Relaxed surfaces of Zr2Nb2Si2Mn3Fe3 (P-6m2)

Miller indices refer to the conventional cell with roughly a = 5.0 Å, c = 8.1 Å. A slab's termination, or an adsorbate's site, needn't be the most stable one. Unless it was free, the lattice is the bulk crystal's, which may come from another functional.

A (0001) slab (12 Fe, 12 Mn, 8 Nb, 8 Si and 8 Zr atoms, net moment 15.1 μB), relaxed in r2SCAN with the first 22 atoms held:
48
Lattice="4.9906 0 0 0 8.5006 0 0 0 31.2465" pbc="T T F"
Zr 2.495 1.405 12.022
Zr 0 5.656 12.022
Mn 0 1.441 13.563
Mn 1.222 3.524 13.563
Mn 3.768 3.524 13.563
Mn 2.495 5.692 13.563
Mn 1.273 7.774 13.563
Mn 3.717 7.774 13.563
Zr 2.495 1.405 15.104
Zr 0 5.656 15.104
Si 0 0.002 15.623
Si 2.495 4.252 15.623
Nb 0 2.845 16.137
Nb 2.495 7.095 16.137
Fe 1.263 0.722 17.625
Fe 3.727 0.722 17.625
Fe 2.495 2.814 17.625
Fe 1.232 4.972 17.625
Fe 3.758 4.972 17.625
Fe 0 7.064 17.625
Nb 0 2.845 19.113
Nb 2.495 7.095 19.113
Si 0 0.008 7.615
Nb 2.495 7.348 8.225
Nb 0 2.67 8.276
Fe 1.245 4.957 9.407
Fe 3.746 4.957 9.407
Fe 1.266 0.719 9.541
Fe 3.725 0.719 9.541
Fe 2.495 2.817 9.493
Fe 0 7.045 9.498
Nb 0 2.839 10.983
Nb 2.495 7.06 10.968
Si 2.495 4.258 11.491
Si 0 8.495 11.512
Si 0 0.018 19.605
Si 2.495 4.262 19.634
Zr 2.495 1.407 20.154
Zr 0 5.66 20.162
Mn 1.236 3.499 21.65
Mn 3.755 3.499 21.65
Mn 0 1.429 21.691
Mn 2.495 5.73 21.705
Mn 1.247 7.79 21.709
Mn 3.744 7.79 21.709
Zr 2.495 1.582 23.174
Zr 0 5.436 23.222
Si 2.495 4.259 23.662

A (0001) slab (6 Fe, 6 Mn, 4 Nb, 4 Si and 4 Zr atoms, net moment 6.7 μB), relaxed in r2SCAN with the first 8 atoms held:
24
Lattice="4.9286 0 0 -2.402 4.3037 0 0 0 29.7054" pbc="T T F"
Nb 2.475 1.44 13.049
Si 4.927 0.001 13.563
Zr 0.051 2.863 14.082
Mn 1.271 0.73 15.623
Mn 3.686 0.73 15.623
Mn 2.508 2.838 15.623
Zr 0.051 2.863 17.164
Si 4.927 0.001 17.683
Mn 3.763 0.684 7.442
Mn 1.316 0.675 7.507
Mn 2.579 2.825 7.507
Zr 0.047 2.866 9.024
Si 4.927 0.001 9.613
Nb 2.475 1.441 10.083
Fe 0.024 1.456 11.567
Fe -1.153 3.571 11.563
Fe 1.267 3.573 11.567
Nb 2.485 1.435 18.198
Fe 0.028 1.448 19.694
Fe -1.161 3.575 19.681
Fe 1.275 3.574 19.694
Nb 2.492 1.43 21.059
Si -2.396 4.3 21.753
Zr 0.059 2.859 22.083

A (10-10) slab (9 Fe, 9 Mn, 6 Nb, 6 Si and 6 Zr atoms, net moment 13.3 μB), relaxed in r2SCAN with the first 12 atoms held:
36
Lattice="4.9286 0 0 0 8.1233 0 0 0 27.1979" pbc="T T F"
Mn 2.384 0 11.829
Zr 4.855 1.541 11.804
Zr 4.855 6.582 11.804
Nb 2.351 2.574 13.227
Fe 4.821 4.062 13.212
Nb 2.351 5.549 13.227
Mn 1.146 0 13.937
Mn 3.561 0 13.937
Si 4.802 2.06 14.666
Si 4.802 6.063 14.666
Fe 1.114 4.062 15.394
Fe 3.542 4.062 15.391
Mn 4.908 0 7.313
Zr 2.445 1.59 7.537
Zr 2.445 6.533 7.537
Fe 2.443 4.062 8.924
Nb 4.859 2.524 9.027
Nb 4.859 5.599 9.027
Mn 1.161 0 9.58
Mn 3.672 0 9.579
Si 2.404 2.05 10.34
Si 2.404 6.074 10.34
Fe 1.141 4.062 11.096
Fe 3.632 4.062 11.109
Zr 2.333 1.548 16.101
Zr 2.333 6.576 16.101
Mn 4.794 0 16.19
Fe 2.297 4.062 17.452
Nb 4.751 2.535 17.633
Nb 4.751 5.588 17.633
Mn 0.993 0 18.383
Mn 3.476 0 18.362
Si 2.268 2.09 18.855
Si 2.268 6.033 18.855
Fe 0.969 4.062 19.48
Fe 3.471 4.062 19.59

A (10-12) slab (12 Fe, 12 Mn, 8 Nb, 8 Si and 8 Zr atoms, net moment 16 μB), relaxed in r2SCAN with the first 18 atoms held:
48
Lattice="4.9286 0 0 0.1246 11.8353 0 0 0 26.5899" pbc="T T F"
Nb 4.877 5.26 11.244
Mn 2.384 1.38 11.366
Si 4.927 9.738 11.816
Si 2.4 3.86 11.858
Fe 2.419 6.291 12.316
Zr 4.855 2.456 12.47
Mn 1.271 11.682 12.813
Mn 3.686 11.682 12.813
Zr 2.453 9.046 13.182
Nb 4.877 7.302 13.408
Fe 1.14 4.707 13.811
Fe 3.641 4.704 13.813
Nb 2.351 2.13 14.198
Mn 4.91 10.085 14.32
Si 4.802 0.73 14.812
Si 2.4 6.608 14.769
Fe 4.821 3.161 15.27
Zr 2.453 11.161 15.424
Nb 4.784 1.727 7.855
Fe 1.226 10.921 7.996
Fe 3.7 10.951 7.998
Mn 4.959 4.611 8.24
Nb 2.446 8.477 8.48
Si 2.344 1 8.892
Si 4.913 7.017 8.913
Fe 4.913 9.356 9.374
Zr 2.467 5.633 9.508
Mn 1.199 3.01 9.798
Mn 3.653 2.986 9.764
Zr 4.835 0.317 10.255
Nb 2.464 10.377 10.488
Fe 1.225 7.809 10.894
Fe 3.663 7.81 10.893
Mn 3.686 8.541 15.805
Mn 1.162 8.558 15.797
Zr 4.85 5.948 16.156
Nb 2.349 4.174 16.341
Fe 1.125 1.564 16.782
Fe 3.571 1.567 16.772
Nb 4.912 10.879 17.099
Mn 2.414 6.949 17.365
Si 4.804 3.462 17.649
Si 2.399 9.445 17.768
Fe 2.498 11.831 18.086
Zr 4.885 8.064 18.415
Mn 1.037 5.309 18.827
Mn 3.506 5.297 18.835
Zr 2.384 2.616 18.874

A (11-20) slab (15 Fe, 15 Mn, 10 Nb, 10 Si and 10 Zr atoms, net moment 17.4 μB), relaxed in r2SCAN:
60
Lattice="8.1233 0 0 0 8.5006 0 0 0 27.4452" pbc="T T F"
Mn 0 3.671 7.24
Fe 4.062 4.647 7.671
Mn 0 1.364 8.549
Zr 1.623 5.697 8.689
Zr 6.5 5.697 8.689
Si 2.12 0.02 8.84
Si 6.004 0.02 8.84
Fe 4.062 7.049 8.844
Nb 2.567 2.822 8.89
Nb 5.556 2.822 8.89
Mn 0 3.493 9.846
Mn 0 7.77 9.918
Fe 4.062 0.781 9.982
Fe 4.062 4.975 10.002
Zr 1.543 1.417 11.25
Zr 6.581 1.417 11.25
Si 2.053 4.281 11.209
Si 6.07 4.281 11.209
Mn 0 5.706 11.176
Nb 2.57 7.098 11.241
Nb 5.554 7.098 11.241
Fe 4.062 2.82 11.276
Mn 0 7.768 12.432
Fe 4.062 0.731 12.485
Mn 0 3.531 12.487
Fe 4.062 4.98 12.503
Si 2.057 0.004 13.723
Si 6.066 0.004 13.723
Mn 0 1.451 13.723
Nb 2.572 2.852 13.723
Nb 5.552 2.852 13.723
Zr 1.546 5.663 13.723
Zr 6.578 5.663 13.723
Fe 4.062 7.076 13.723
Fe 4.062 4.98 14.942
Fe 4.062 0.731 14.96
Mn 0 3.531 14.959
Mn 0 7.768 15.013
Zr 1.543 1.417 16.195
Zr 6.581 1.417 16.195
Fe 4.062 2.82 16.169
Si 2.053 4.281 16.236
Si 6.07 4.281 16.236
Nb 2.57 7.098 16.204
Nb 5.554 7.098 16.204
Mn 0 5.706 16.269
Fe 4.062 4.975 17.443
Fe 4.062 0.781 17.463
Mn 0 7.77 17.527
Mn 0 3.493 17.6
Si 2.12 0.02 18.605
Si 6.004 0.02 18.605
Nb 2.567 2.822 18.555
Nb 5.556 2.822 18.555
Fe 4.062 7.049 18.601
Zr 1.623 5.697 18.757
Zr 6.5 5.697 18.757
Mn 0 1.364 18.896
Fe 4.062 4.647 19.774
Mn 0 3.671 20.205

A (10-11) slab (18 Fe, 18 Mn, 12 Nb, 12 Si and 12 Zr atoms, net moment 20.9 μB), relaxed in r2SCAN with the first 28 atoms held:
72
Lattice="9.5015 0 0 2.4919 9.5371 0 0 0 26.4391" pbc="T T F"
Mn 4.975 1.33 11.303
Nb 2.15 2.103 11.333
Mn 6.221 6.099 11.303
Nb 3.396 6.871 11.333
Zr 6.925 3.36 12.002
Zr 8.171 8.129 12.002
Fe 9.098 1.539 12.549
Fe 10.344 6.307 12.549
Fe 9.71 3.888 12.552
Fe 10.956 8.657 12.552
Si 2.563 4.555 12.846
Si 3.809 9.323 12.846
Mn 3.723 0.441 13.166
Mn 4.333 2.777 13.166
Mn 4.968 5.209 13.166
Mn 5.579 7.546 13.166
Nb 6.551 0.953 13.743
Nb 7.797 5.721 13.743
Zr 1.734 2.234 14.362
Fe 8.451 2.997 14.427
Zr 2.979 7.003 14.362
Fe 9.697 7.766 14.427
Si 6.086 3.635 14.774
Si 7.332 8.403 14.774
Nb 9.095 0.288 15.136
Mn 3.665 4.284 15.106
Nb 10.341 5.057 15.136
Mn 4.91 9.053 15.106
Mn 8.996 7.832 7.384
Nb 6.157 8.665 7.872
Zr 8.418 0.52 8.291
Zr 9.595 5.129 8.304
Fe 1.55 0.878 8.821
Fe 3.35 8.123 8.833
Fe 2.74 5.741 8.861
Fe 2.046 3.279 8.957
Si 3.843 1.56 9.107
Si 5.103 6.44 9.074
Mn 6.334 2.219 9.251
Mn 6.957 4.571 9.274
Mn 7.525 6.964 9.263
Mn 8.169 9.374 9.29
Nb 10.315 7.588 9.939
Nb 9.085 2.797 10.027
Zr 4.293 4.071 10.436
Fe 1.491 4.84 10.645
Zr 5.551 8.813 10.598
Fe 0.248 0.057 10.65
Si 7.396 0.668 10.97
Si 8.646 5.474 10.967
Zr 4.396 1.54 15.743
Zr 5.623 6.307 15.763
Fe 8.389 6.814 16.307
Fe 9.026 9.245 16.293
Fe 7.154 2.07 16.383
Fe 7.771 4.465 16.402
Si 9.521 2.762 16.587
Si 10.752 7.509 16.609
Mn 3.002 5.734 17.035
Mn 1.772 1.017 17.053
Mn 2.436 3.412 17.055
Mn 3.633 8.204 17.076
Nb 5.234 3.884 17.472
Nb 6.412 8.679 17.501
Zr 8.553 0.47 18.097
Zr 9.861 5.226 18.106
Fe 5.847 0.984 18.162
Fe 7.159 6.078 18.198
Si 3.683 1.799 18.417
Si 4.854 6.543 18.439
Nb 9.08 7.945 18.632
Mn 2.255 7.297 19.077

A (11-22) slab (15 Fe, 15 Mn, 10 Nb, 10 Si and 10 Zr atoms, net moment 18.7 μB), relaxed in r2SCAN with the first 22 atoms held:
60
Lattice="8.5006 0 0 0 9.5338 0 0 0 24.8518" pbc="T T F"
Mn 7.059 4.309 10.973
Fe 5.687 9.076 10.973
Nb 1.405 0.81 11.752
Zr 2.845 5.622 11.78
Si 4.248 1.248 12.021
Mn 4.976 3.669 12.015
Fe 3.529 8.415 12.05
Fe 7.779 8.431 12.023
Mn 0.726 3.643 12.058
Si 8.499 6.064 12.052
Zr 7.095 1.69 12.293
Nb 5.656 6.502 12.321
Mn 2.809 3.003 13.1
Fe 1.436 7.77 13.1
Zr 7.095 4.316 13.906
Nb 5.656 9.037 13.878
Mn 0.726 2.363 14.141
Fe 3.529 7.125 14.149
Si 8.499 9.475 14.147
Mn 4.976 2.337 14.184
Si 4.248 4.758 14.178
Fe 7.779 7.109 14.176
Mn 0.566 6.283 7.557
Mn 5.052 6.417 7.558
Zr 2.788 8.446 7.578
Nb 1.426 3.302 7.718
Fe 7.827 1.476 7.846
Si 4.207 3.847 7.814
Fe 3.69 1.487 7.92
Si 8.489 8.695 7.884
Zr 7.066 4.159 7.993
Nb 5.688 9.077 8.249
Mn 2.783 5.686 8.659
Fe 1.467 0.85 8.877
Zr 7.083 6.902 9.632
Nb 5.684 2.092 9.652
Mn 0.717 4.977 9.81
Fe 3.53 0.205 9.932
Si 8.488 2.555 9.923
Mn 4.989 4.974 9.888
Si 4.219 7.393 9.89
Fe 7.816 0.179 9.985
Zr 2.83 3.01 10.189
Nb 1.402 7.798 10.213
Nb 1.439 5.218 14.392
Zr 2.836 0.415 14.453
Fe 5.697 6.477 15.209
Mn 7.059 1.671 15.353
Nb 1.439 7.718 15.899
Zr 2.861 3.08 16.115
Fe 7.81 5.822 16.185
Si 4.266 8.17 16.196
Si 0.019 3.494 16.262
Fe 3.562 5.841 16.278
Mn 0.739 0.946 16.416
Mn 4.927 1.04 16.416
Nb 5.696 3.995 16.367
Zr 7.063 8.416 16.537
Fe 1.415 5.337 17.179
Mn 2.814 0.211 17.636

A (20-21) slab (15 Fe, 15 Mn, 10 Nb, 10 Si and 10 Zr atoms, net moment 20.1 μB), relaxed in r2SCAN with the first 20 atoms held:
60
Lattice="4.9286 0 0 -2.402 16.8069 0 0 0 24.9293" pbc="T T F"
Nb -0.051 12.484 10.691
Si 2.4 8.742 11.189
Zr -0.073 4.892 11.66
Nb 2.351 0.653 12.009
Mn -1.256 14.79 12.037
Mn 1.159 14.79 12.037
Mn 2.384 6.375 12.079
Si 2.4 12.612 12.214
Fe -0.108 2.095 12.376
Zr -0.073 7.871 12.449
Fe -1.288 10.49 12.405
Fe 1.14 10.491 12.402
Nb 2.351 3.529 12.771
Si 2.4 16.594 13.269
Zr -0.073 12.744 13.74
Mn 1.146 5.835 14.117
Mn 3.561 5.835 14.117
Nb 2.351 8.505 14.09
Mn 2.384 14.228 14.159
Si -0.126 3.657 14.294
Zr 2.431 5.916 7.515
Mn -0.036 7.495 7.699
Mn -1.179 15.978 7.713
Mn 1.309 16.004 7.749
Nb -0.059 1.837 8.047
Si 0.006 13.689 8.13
Fe 2.438 3.204 8.247
Zr 2.441 8.97 8.262
Fe -1.222 11.537 8.396
Fe 1.2 11.556 8.37
Nb -0.087 4.635 8.738
Si 2.402 0.929 9.149
Zr 2.452 13.803 9.436
Mn 3.676 6.943 9.911
Mn 1.152 6.961 9.896
Nb -0.072 9.559 9.964
Mn -0.009 15.352 9.967
Si 2.392 4.791 10.135
Zr 4.853 0.006 10.347
Fe 2.405 11.026 10.322
Fe 3.633 2.644 10.365
Fe 1.146 2.657 10.354
Fe 3.551 1.542 14.447
Fe -0.093 9.93 14.393
Fe 1.134 1.538 14.451
Zr -0.078 15.764 14.478
Nb 2.35 11.398 14.959
Si -0.15 7.616 15.321
Zr 2.326 3.817 15.825
Nb 2.34 16.336 16.16
Si -0.133 11.498 16.252
Mn -1.388 13.694 16.339
Mn 1.084 13.694 16.306
Mn -0.147 5.164 16.426
Fe 3.485 9.457 16.366
Fe 2.336 1.061 16.547
Fe 1.108 9.401 16.472
Nb -0.104 2.353 16.638
Zr 2.31 6.876 16.617
Si -0.144 15.65 17.24

A (10-13) slab (15 Fe, 15 Mn, 10 Nb, 10 Si and 10 Zr atoms, net moment 21.1 μB), relaxed in r2SCAN with the first 20 atoms held:
60
Lattice="4.9286 0 0 -2.2773 15.254 0 0 0 26.2267" pbc="T T F"
Zr 2.578 11.213 11.083
Fe 0.142 15.006 11.675
Si -0.002 3.23 11.851
Mn 2.508 6.728 12.084
Nb 0.073 10.558 12.715
Fe -1.137 13.161 12.835
Fe 1.363 13.159 12.836
Nb -0.051 0.532 12.941
Si 2.525 9.066 13.046
Zr 2.453 2.286 13.058
Mn 1.271 4.944 13.206
Mn 3.686 4.944 13.207
Zr 0.051 7.57 13.375
Fe 2.544 11.363 13.966
Si 0.123 14.841 14.143
Mn -0.018 3.086 14.376
Nb 2.475 6.916 15.007
Fe -1.163 9.516 15.128
Fe 1.265 9.519 15.127
Nb 0.073 12.143 15.233
Mn 2.651 14.256 7.387
Nb 2.453 2.67 8.341
Fe 1.264 5.172 8.315
Fe 3.725 5.156 8.344
Si -0.011 1.191 8.481
Zr 2.6 9.468 8.459
Mn -1.085 12.284 8.548
Nb 0.055 7.643 8.568
Mn 1.412 12.297 8.56
Zr 0.188 14.95 8.803
Fe 0.004 3.371 9.394
Si 2.502 6.881 9.574
Mn 0.092 10.373 9.681
Nb 2.608 14.22 10.423
Fe 1.239 1.539 10.58
Fe 3.667 1.54 10.578
Nb 2.477 4.151 10.669
Si 0.131 12.741 10.731
Zr 0.042 5.917 10.809
Mn -1.144 8.592 10.894
Mn 1.275 8.591 10.898
Si 0.011 5.424 15.311
Zr 2.577 13.921 15.376
Mn 1.158 1.314 15.523
Mn 3.675 1.287 15.525
Zr 2.467 3.948 15.646
Fe 0.04 7.728 16.155
Si 2.507 11.138 16.433
Mn 0.129 14.704 16.741
Nb -0.029 3.343 17.224
Fe 1.258 5.896 17.401
Fe 3.714 5.947 17.386
Nb 2.506 8.347 17.493
Si 2.409 1.847 17.625
Zr 0.056 10.203 17.625
Mn -1.232 12.822 17.861
Mn 1.25 12.873 17.879
Zr -0.033 0.354 17.99
Fe 2.58 4.135 18.414
Si 0.045 7.676 18.533

A (20-23) slab (21 Fe, 21 Mn, 14 Nb, 14 Si and 14 Zr atoms, net moment 27.7 μB), relaxed in r2SCAN with the first 36 atoms held:
84
Lattice="4.9286 0 0 -2.2773 20.752 0 0 0 27.4322" pbc="T T F"
Mn 1.159 4.136 11.509
Mn 3.673 4.136 11.509
Mn 2.508 14.485 11.543
Si 2.525 17.01 11.676
Fe 1.239 9.087 11.807
Fe 3.667 9.089 11.805
Fe 2.544 19.482 11.784
Zr -0.073 1.579 12.249
Si -0.002 11.107 12.482
Zr 0.051 15.707 12.482
Nb -0.051 6.593 12.554
Nb 0.073 20.637 12.721
Mn 2.384 2.77 13.228
Mn -1.243 13.173 13.194
Mn 1.271 13.174 13.193
Si 2.4 5.295 13.361
Fe 2.419 7.767 13.468
Fe -1.163 18.124 13.492
Fe 1.265 18.126 13.489
Zr 2.453 10.617 13.934
Zr -0.073 3.992 14.167
Nb 2.475 15.63 14.239
Si 2.525 20.144 14.167
Nb -0.051 8.923 14.405
Mn 1.146 1.459 14.878
Mn 3.561 1.458 14.878
Mn -0.018 11.807 14.912
Si -0.002 14.333 15.046
Fe 1.14 6.411 15.174
Fe 3.641 6.409 15.176
Fe 0.017 16.804 15.153
Zr 0.051 19.654 15.618
Nb 2.351 3.916 15.923
Si 2.4 8.43 15.852
Zr 2.453 13.03 15.851
Nb 2.475 17.96 16.09
Nb 4.856 0.446 7.934
Mn 0.116 17.365 8.053
Si 0.116 19.821 8.303
Fe 2.395 1.446 8.504
Fe -1.182 11.682 8.515
Fe 1.324 11.631 8.644
Zr 2.435 4.064 8.798
Zr 2.595 18.448 9.073
Si 2.535 13.676 9.223
Nb 2.444 9.308 9.364
Nb -0.065 2.566 9.514
Mn -0.017 5.484 9.676
Mn -1.178 15.862 9.731
Mn 1.281 15.862 9.747
Si -0.007 7.951 10.017
Fe -0.02 10.356 10.092
Fe 1.151 0.043 10.203
Fe 3.626 0.049 10.201
Zr 0.04 13.25 10.467
Si 2.398 2.085 10.83
Zr 2.475 6.656 10.776
Nb 0.084 18.304 10.85
Nb 2.462 11.558 11.114
Mn 4.815 0.05 16.638
Mn 1.163 10.489 16.573
Mn 3.69 10.474 16.586
Si -0.121 2.602 16.699
Fe -0.095 5.104 16.766
Fe -1.262 15.444 16.808
Fe 1.276 15.44 16.807
Zr -0.077 7.967 17.304
Nb -0.034 12.947 17.548
Si -0.005 17.398 17.517
Zr 2.349 1.354 17.623
Nb 2.338 6.225 17.869
Fe 3.485 3.868 18.362
Mn 2.415 9.158 18.373
Si 2.397 11.671 18.378
Mn 1.191 19.419 18.368
Mn -1.267 19.465 18.353
Fe 1.114 3.798 18.452
Fe 2.503 14.069 18.545
Zr 2.49 16.885 18.957
Si -0.163 5.77 19.101
Nb 0.08 15.157 19.073
Zr -0.028 10.415 19.256
Mn 1.002 7.735 19.981
Mn 3.486 7.751 20.06

A (21-30) slab (21 Fe, 21 Mn, 14 Nb, 14 Si and 14 Zr atoms, net moment 27 μB), relaxed in r2SCAN with the first 30 atoms held:
84
Lattice="8.1233 0 0 0 12.9927 0 0 0 25.888" pbc="T T F"
Mn 0 7.023 11.035
Mn 0 0.49 11.068
Si 2.06 5.611 11.311
Si 6.063 5.611 11.311
Fe 4.062 4.199 11.587
Fe 4.062 10.725 11.566
Mn 0 9.302 11.834
Zr 1.541 2.817 11.858
Zr 6.582 2.817 11.858
Nb 2.574 0.058 12.398
Nb 5.549 0.058 12.398
Fe 4.062 6.56 12.413
Mn 0 5.141 12.7
Mn 0 11.674 12.667
Si 2.06 10.261 12.944
Si 6.063 10.261 12.944
Fe 4.062 2.383 13.198
Fe 4.062 8.85 13.22
Mn 0 0.96 13.467
Zr 1.541 7.467 13.49
Zr 6.582 7.467 13.49
Nb 2.574 4.709 14.03
Nb 5.549 4.709 14.03
Fe 4.062 11.21 14.045
Mn 0 3.331 14.3
Mn 0 9.791 14.333
Si 2.06 1.919 14.576
Si 6.063 1.919 14.576
Fe 4.062 7.033 14.831
Fe 4.062 0.507 14.852
Mn 0 10.577 7.449
Mn 0 4.235 7.546
Fe 4.062 5.318 7.722
Nb 2.69 12.091 7.796
Nb 5.433 12.091 7.796
Si 2.132 9.349 8.139
Si 5.991 9.349 8.139
Fe 4.062 1.537 8.325
Fe 4.062 7.898 8.429
Mn 0 12.929 8.422
Zr 1.61 6.549 8.546
Zr 6.513 6.549 8.546
Nb 2.565 3.747 9.24
Nb 5.559 3.747 9.24
Fe 4.062 10.281 9.166
Mn 0 2.359 9.305
Mn 0 8.823 9.357
Si 2.058 0.954 9.701
Si 6.065 0.954 9.701
Fe 4.062 6.067 9.95
Mn 0 4.652 10.118
Fe 4.062 12.559 10.054
Zr 1.546 11.168 10.243
Zr 6.577 11.168 10.243
Fe 4.062 1.905 10.81
Nb 2.565 8.392 10.781
Nb 5.558 8.392 10.781
Zr 1.537 12.117 15.097
Zr 6.587 12.117 15.097
Mn 0 5.588 15.166
Fe 4.062 2.861 15.647
Nb 2.555 9.345 15.649
Nb 5.568 9.345 15.649
Mn 0 7.965 15.975
Mn 0 1.451 16.069
Si 2.068 6.614 16.199
Si 6.056 6.614 16.199
Fe 4.062 5.11 16.46
Fe 4.062 11.751 16.471
Zr 1.62 3.793 16.796
Zr 6.503 3.793 16.796
Mn 0 10.237 16.838
Nb 2.565 0.944 17.15
Nb 5.558 0.944 17.15
Fe 4.062 7.547 17.268
Si 2.092 11.202 17.732
Si 6.031 11.202 17.732
Mn 0 12.605 17.742
Mn 0 6.059 17.852
Fe 4.062 9.786 17.891
Fe 4.062 3 18.007
Zr 1.625 8.478 18.337
Zr 6.498 8.478 18.337
Mn 0 2.165 18.59

A (11-21) slab (15 Fe, 15 Mn, 10 Nb, 10 Si and 10 Zr atoms, net moment 18.5 μB), relaxed in r2SCAN with the first 24 atoms held:
60
Lattice="8.5006 0 0 4.2503 8.4979 0 0 0 26.4887" pbc="T T F"
Fe 1.436 2.417 11.093
Mn 4.976 6.659 11.117
Mn 9.227 6.674 11.068
Nb 5.656 3.839 11.53
Si 8.499 4.331 11.681
Zr 2.845 4.827 11.833
Fe 7.779 2.046 12.3
Fe 3.529 2.055 12.271
Mn 7.059 6.3 12.285
Zr 11.345 7.773 12.738
Si 8.499 8.269 12.89
Nb 1.405 0.262 13.041
Fe 5.687 1.684 13.478
Mn 4.976 5.941 13.454
Mn 9.227 5.926 13.502
Nb 9.906 3.107 13.915
Si 4.248 3.598 14.066
Zr 7.095 4.094 14.218
Fe 3.529 1.314 14.686
Fe 7.779 1.323 14.656
Mn 2.809 5.567 14.671
Zr 7.095 7.04 15.123
Si 4.248 7.536 15.276
Nb 9.906 8.028 15.427
Mn 7.032 7.894 7.193
Fe 3.304 3.493 7.694
Fe 8.134 3.522 7.67
Zr 7.092 0.911 7.993
Si 4.262 1.274 8.18
Nb 1.456 1.738 8.475
Mn 9.152 7.364 8.566
Mn 4.987 7.485 8.583
Fe 5.717 3.163 8.71
Nb 9.942 4.59 9.284
Si 4.241 5.063 9.341
Zr 7.058 5.516 9.36
Mn 11.303 7.062 9.782
Fe 7.769 2.799 9.901
Fe 3.567 2.77 9.976
Zr 7.089 8.47 10.352
Si 8.472 0.517 10.5
Nb 5.659 0.978 10.662
Fe 1.435 0.967 15.799
Mn 9.239 5.184 15.891
Mn 4.997 5.208 15.989
Nb 5.68 2.377 16.278
Si 8.487 2.841 16.467
Zr 2.847 3.369 16.613
Fe 3.473 0.552 17.03
Fe 7.813 0.555 17.084
Mn 7.066 4.783 17.268
Zr 11.351 6.396 17.54
Si 8.49 6.786 17.621
Nb 5.658 7.373 17.643
Fe 5.641 0.217 18.017
Nb 1.47 1.615 18.447
Mn 9.317 4.309 18.512
Mn 4.867 4.468 18.495
Si 4.289 2.072 18.682
Zr 7.091 2.335 18.926

A (11-23) slab (18 Fe, 18 Mn, 12 Nb, 12 Si and 12 Zr atoms, net moment 21.4 μB), relaxed in r2SCAN with the first 29 atoms held:
72
Lattice="8.5006 0 0 4.2503 11.0465 0 0 0 25.991" pbc="T T F"
Zr 2.845 4.84 11.024
Mn 9.227 6.836 11.133
Fe 5.687 1.296 11.151
Mn 4.976 6.802 11.17
Zr 7.095 8.798 11.278
Si 4.248 9.179 11.63
Nb 9.906 9.557 11.978
Fe 3.529 0.44 12.08
Fe 7.779 0.461 12.057
Mn 7.059 5.974 12.069
Nb 1.405 2.39 12.159
Si 4.248 2.768 12.508
Zr 7.095 3.149 12.859
Mn 4.976 5.145 12.967
Mn 9.227 5.111 13.005
Fe 5.687 10.651 12.986
Zr 2.845 7.107 13.113
Si 8.499 7.488 13.465
Nb 5.656 7.866 13.813
Mn 2.809 4.283 13.904
Fe 7.779 9.816 13.892
Fe 12.029 9.795 13.915
Nb 5.656 0.699 13.994
Si 8.499 1.077 14.343
Zr 2.845 1.458 14.694
Mn 4.976 3.42 14.84
Mn 9.227 3.454 14.802
Fe 9.937 8.96 14.821
Zr 7.095 5.416 14.948
Mn 4.856 10.396 7.347
Zr 2.737 1.359 7.749
Si 8.414 1.559 8.041
Mn 7.075 9.503 8.216
Fe 3.696 3.779 8.51
Fe 7.787 3.829 8.466
Nb 5.726 1.918 8.564
Nb 9.94 5.623 8.698
Si 4.256 6.089 8.906
Zr 7.11 6.485 9.121
Mn 4.985 8.522 9.22
Mn 9.161 8.497 9.205
Fe 1.444 2.993 9.332
Zr 11.311 10.495 9.448
Si 8.471 10.926 9.769
Mn 11.295 7.672 10.147
Nb 1.389 0.188 10.164
Fe 7.817 2.12 10.322
Fe 3.515 2.16 10.268
Nb 5.704 4.084 10.359
Si 8.496 4.465 10.71
Si 4.238 5.792 15.267
Nb 9.948 6.205 15.573
Fe 3.542 8.137 15.658
Fe 7.766 8.097 15.696
Mn 7.061 2.594 15.843
Nb 5.642 10.062 15.816
Si 8.462 10.363 16.216
Zr 11.306 10.786 16.515
Fe 5.679 7.277 16.622
Mn 0.749 1.729 16.749
Mn 4.925 1.744 16.773
Zr 2.868 3.789 16.858
Si 8.537 4.188 17.086
Nb 5.691 4.631 17.288
Fe 3.55 6.428 17.522
Fe 7.8 6.461 17.469
Nb 9.951 8.271 17.494
Mn 2.834 0.746 17.78
Si 4.16 8.695 17.934
Zr 6.971 8.847 18.262
Fe 9.914 5.784 18.357
Mn 4.847 10.902 18.602
